Relaxed structures from a DFT study of Ru-Si divacancy in RuSi (Pm-3m)

They can include metastable forms and reference structures, such as a clean host or a free molecule. Learned potentials proposed many of the starting structures, and made any amorphous part.

A periodic cell (53 Ru and 53 Si atoms), relaxed in r2SCAN:
106
Lattice="8.7413 8.7413 0 8.7413 0 8.7413 8.7413 -8.7413 0" pbc="T T T"
Ru 8.727 -5.836 0.004
Ru 5.823 -2.93 0.003
Ru 8.741 -2.91 0.001
Ru 11.661 -2.9 0.003
Ru 14.568 -2.898 0.004
Ru 8.759 0.006 0.006
Ru 11.665 0.005 0.006
Ru 14.582 0.003 0.001
Ru 8.755 2.908 0.005
Ru 11.661 2.91 0.004
Ru 14.568 2.904 0.006
Ru 8.741 5.831 0.001
Ru 11.657 5.821 0.002
Si 10.242 -7.316 1.425
Si 16.1 -1.382 1.382
Si 16.122 1.372 1.372
Si 13.112 4.377 1.45
Si 10.125 7.371 1.384
Si 13.11 -4.466 1.45
Si 7.274 -4.379 1.464
Si 10.211 -4.379 1.461
Si 7.277 -1.451 1.457
Si 10.202 -1.456 1.458
Si 13.12 -1.47 1.463
Si 4.364 -1.373 1.465
Si 7.191 1.458 1.457
Si 10.194 1.458 1.458
Si 13.122 1.464 1.463
Si 7.27 4.369 1.464
Si 10.207 4.376 1.463
Ru 11.617 -5.796 2.944
Ru 14.601 -5.796 2.946
Ru 8.743 -2.915 2.912
Ru 11.659 -2.899 2.906
Ru 14.569 -2.897 2.905
Ru 5.86 -0.032 2.944
Ru 8.757 0.005 2.908
Ru 11.662 0.005 2.91
Ru 14.569 0.006 2.902
Ru 17.469 0.003 2.904
Ru 20.358 -0.032 2.944
Ru 8.755 2.91 2.91
Ru 11.658 2.907 2.906
Ru 14.565 2.908 2.909
Ru 17.465 2.905 2.906
Ru 8.743 5.83 2.909
Ru 11.66 5.816 2.905
Ru 14.567 5.817 2.906
Si 13.11 -7.291 4.275
Si 18.964 -1.449 4.348
Si 10.21 -4.388 4.353
Si 13.116 -4.375 4.366
Si 16.015 -4.388 4.353
Si 10.206 -1.464 4.378
Si 16.02 -1.463 4.363
Si 7.261 -1.446 4.358
Si 13.113 -1.448 4.368
Si 13.112 1.45 4.377
Si 7.27 1.464 4.369
Si 10.207 1.463 4.376
Si 16.015 1.464 4.362
Si 18.952 1.462 4.362
Si 10.192 4.37 4.37
Si 13.112 4.367 4.366
Si 16.03 4.372 4.372
Si 13.113 7.299 4.363
Ru 14.569 -5.836 5.845
Ru 8.741 -2.911 5.829
Ru 11.655 -2.913 5.828
Ru 14.57 -2.912 5.829
Ru 17.483 -2.914 5.826
Ru 8.741 0.002 5.832
Ru 11.657 0.003 5.821
Ru 14.564 0.003 5.809
Ru 17.482 0.002 5.831
Ru 20.402 0.003 5.842
Ru 23.309 0.003 5.841
Ru 8.743 2.909 5.831
Ru 11.66 2.905 5.815
Ru 14.567 2.906 5.818
Ru 17.484 2.913 5.826
Ru 20.401 2.906 5.841
Ru 11.655 5.828 5.828
Ru 14.57 5.829 5.829
Si 13.113 -4.372 7.293
Si 16.019 -4.377 7.278
Si 18.963 -4.393 7.292
Si 13.101 -1.454 7.287
Si 18.942 -1.458 7.283
Si 21.86 -1.463 7.278
Si 16.01 -1.444 7.297
Si 16.018 1.458 7.29
Si 18.943 1.459 7.285
Si 21.862 1.463 7.271
Si 13.112 4.363 7.298
Si 16.002 4.358 7.296
Si 18.947 4.378 7.277
Si 16.093 7.349 7.349
Si 16.102 -7.36 7.36
Si 10.127 -1.362 7.379
Si 10.126 1.386 7.369
Si 13.105 1.465 7.367
Ru 20.357 -5.797 8.708
Ru 11.61 -0.025 8.717
Ru 14.606 -0.038 8.701
Ru 14.6 2.946 8.71

A periodic cell (53 Ru and 53 Si atoms), relaxed in r2SCAN:
106
Lattice="8.7413 8.7413 0 8.7413 0 8.7413 8.7413 -8.7413 0" pbc="T T T"
Ru 8.746 -2.875 0.004
Ru 11.652 -2.91 0.008
Ru 5.866 0.005 0.004
Ru 8.766 0.025 0.024
Ru 14.597 0.005 0.004
Ru 5.831 2.911 0.008
Ru 11.641 2.9 0.004
Ru 14.546 2.908 0.006
Ru 5.83 5.83 0
Ru 11.65 5.805 0.007
Ru 8.746 5.856 0.004
Si 16.248 1.341 1.34
Si 10.081 7.508 1.338
Si 13.099 -4.384 1.446
Si 16.105 -1.377 1.389
Si 13.108 4.367 1.45
Si 10.197 -4.467 1.454
Si 7.279 -4.387 1.464
Si 4.354 -1.462 1.464
Si 7.286 -1.455 1.458
Si 10.201 -1.465 1.458
Si 13.118 -1.463 1.463
Si 4.275 1.455 1.454
Si 7.277 1.459 1.458
Si 10.201 1.46 1.459
Si 13.13 1.464 1.464
Si 7.279 4.376 1.463
Si 10.206 4.388 1.464
Ru 11.689 -5.794 2.947
Ru 5.837 -2.905 2.906
Ru 8.751 -2.91 2.91
Ru 11.652 -2.9 2.909
Ru 14.572 -2.911 2.908
Ru 5.831 0.009 2.91
Ru 8.738 -0.003 2.93
Ru 11.642 0.004 2.899
Ru 14.546 0.007 2.908
Ru 5.842 2.91 2.909
Ru 8.746 2.9 2.9
Ru 11.645 2.903 2.903
Ru 14.549 2.92 2.919
Ru 17.448 2.928 2.927
Ru 8.75 5.805 2.908
Ru 11.662 5.806 2.92
Ru 11.67 8.706 2.927
Ru 17.427 -0.056 2.977
Si 18.938 1.455 4.274
Si 16.047 4.349 4.349
Si 13.091 7.306 4.349
Si 13.099 -7.294 4.357
Si 10.189 -4.384 4.357
Si 13.102 -4.382 4.359
Si 16.037 -4.375 4.365
Si 7.277 -1.464 4.376
Si 10.206 -1.463 4.375
Si 16.026 -1.456 4.358
Si 18.948 -1.462 4.353
Si 13.107 -1.446 4.365
Si 7.278 1.465 4.376
Si 10.206 1.464 4.388
Si 13.108 1.45 4.366
Si 16.02 1.465 4.353
Si 10.192 4.367 4.366
Si 13.107 4.365 4.364
Ru 14.572 -5.832 5.829
Ru 8.742 -2.912 5.829
Ru 11.65 -2.911 5.829
Ru 14.569 -2.914 5.826
Ru 17.481 -2.916 5.825
Ru 20.39 -2.905 5.836
Ru 5.83 0.001 5.829
Ru 11.65 0.007 5.804
Ru 14.567 -0.002 5.825
Ru 20.393 0.009 5.83
Ru 8.749 2.908 5.804
Ru 11.661 2.92 5.806
Ru 14.578 2.908 5.836
Ru 17.491 2.91 5.83
Ru 20.392 2.91 5.84
Ru 14.569 5.828 5.827
Ru 8.746 0.005 5.855
Ru 17.488 0.005 5.865
Si 13.107 -4.375 7.295
Si 16.026 -4.382 7.284
Si 18.948 -4.387 7.278
Si 13.1 -1.456 7.284
Si 16.027 -1.455 7.285
Si 18.942 -1.455 7.285
Si 21.859 -1.464 7.276
Si 13.095 1.465 7.278
Si 16.027 1.459 7.285
Si 18.942 1.459 7.276
Si 21.859 1.464 7.277
Si 13.091 4.35 7.305
Si 16.018 4.377 7.276
Si 18.947 4.376 7.277
Si 16.088 7.346 7.346
Si 16.107 -7.353 7.365
Si 10.131 -1.377 7.364
Si 10.083 1.342 7.504
Ru 17.427 -5.763 8.685
Ru 14.567 -2.915 8.738
Ru 11.719 -0.055 8.685
Ru 20.413 -0.004 8.737
Ru 11.67 2.928 8.706
Ru 17.479 2.931 8.737

A periodic cell (53 Ru and 53 Si atoms), relaxed in r2SCAN:
106
Lattice="8.7413 8.7413 0 8.7413 0 8.7413 8.7413 -8.7413 0" pbc="T T T"
Ru 5.811 -5.803 0.003
Ru 5.752 0.027 0.026
Ru 8.724 0.025 0.024
Ru 11.673 0.025 0.024
Ru 14.646 0.028 0.026
Ru 5.845 2.938 0.004
Ru 10.199 -7.878 0.862
Si 3.927 1.195 1.194
Si 16.471 1.194 1.193
Si 4.339 -1.445 1.435
Si 16.058 -1.445 1.436
Si 7.294 4.379 1.438
Si 10.199 4.369 1.445
Si 13.103 4.379 1.438
Si 7.263 -4.391 1.456
Si 10.199 -4.427 1.482
Si 13.134 -4.391 1.456
Si 10.199 -1.463 1.453
Si 7.271 -1.448 1.459
Si 13.126 -1.448 1.459
Si 7.24 1.474 1.472
Si 10.199 1.462 1.46
Si 13.157 1.474 1.472
Si 10.199 7.302 1.493
Ru 11.696 -5.832 2.908
Ru 14.613 -5.799 2.941
Ru 5.82 -2.898 2.899
Ru 8.744 -2.915 2.869
Ru 11.653 -2.915 2.87
Ru 14.577 -2.898 2.899
Ru 5.845 0.005 2.937
Ru 8.748 -0.006 2.921
Ru 11.649 -0.006 2.921
Ru 14.552 0.005 2.937
Ru 8.757 2.909 2.908
Ru 11.641 2.909 2.907
Ru 14.525 2.942 2.941
Ru 17.442 2.909 2.908
Ru 8.752 5.824 2.89
Ru 11.645 5.824 2.89
Ru 17.47 -0.03 3.025
Ru 20.41 -0.03 3.024
Si 13.134 -7.284 4.349
Si 10.199 -4.408 4.332
Si 13.084 -4.392 4.348
Si 16.004 1.457 4.349
Si 18.94 1.483 4.313
Si 16.055 4.35 4.348
Si 16.003 -4.383 4.356
Si 7.28 -1.458 4.364
Si 10.199 -1.497 4.414
Si 13.117 -1.458 4.364
Si 16.011 -1.454 4.372
Si 18.94 -1.481 4.405
Si 7.294 1.439 4.378
Si 10.199 1.446 4.368
Si 13.103 1.439 4.378
Si 10.199 4.361 4.359
Si 13.136 4.358 4.356
Si 13.128 7.287 4.372
Ru 14.577 -5.841 5.842
Ru 11.689 -2.977 5.763
Ru 14.583 -2.917 5.823
Ru 17.485 -2.936 5.804
Ru 8.752 2.891 5.823
Ru 11.645 2.892 5.823
Ru 14.561 2.9 5.842
Ru 17.485 2.871 5.825
Ru 20.394 2.871 5.824
Ru 11.653 5.806 5.804
Ru 14.556 5.824 5.823
Ru 17.45 5.764 5.763
Ru 8.752 -0.034 5.854
Ru 11.646 -0.034 5.854
Ru 14.553 -0.006 5.851
Ru 17.471 -0.025 5.876
Ru 20.409 -0.025 5.876
Ru 14.586 8.735 5.852
Si 18.94 4.415 7.243
Si 16.058 -7.304 7.295
Si 13.117 -4.376 7.282
Si 16.011 -4.368 7.286
Si 18.94 -4.335 7.259
Si 16.008 -1.458 7.282
Si 21.872 -1.458 7.282
Si 13.005 -1.41 7.33
Si 18.94 -1.449 7.292
Si 13.08 1.437 7.295
Si 10.199 1.494 7.3
Si 16.012 1.46 7.292
Si 18.94 1.454 7.277
Si 21.867 1.46 7.292
Si 13.128 4.373 7.286
Si 16.021 4.365 7.282
Si 16.133 7.331 7.329
Si 10.198 -0.877 7.863
Ru 17.47 -5.715 8.71
Ru 20.41 -5.716 8.71
Ru 11.645 -2.886 8.706
Ru 14.552 -2.888 8.734
Ru 17.471 -2.864 8.715
Ru 20.409 -2.864 8.715
Ru 17.489 2.922 8.735
Ru 20.39 2.922 8.734
Ru 14.586 5.853 8.734
Ru 17.493 5.855 8.706
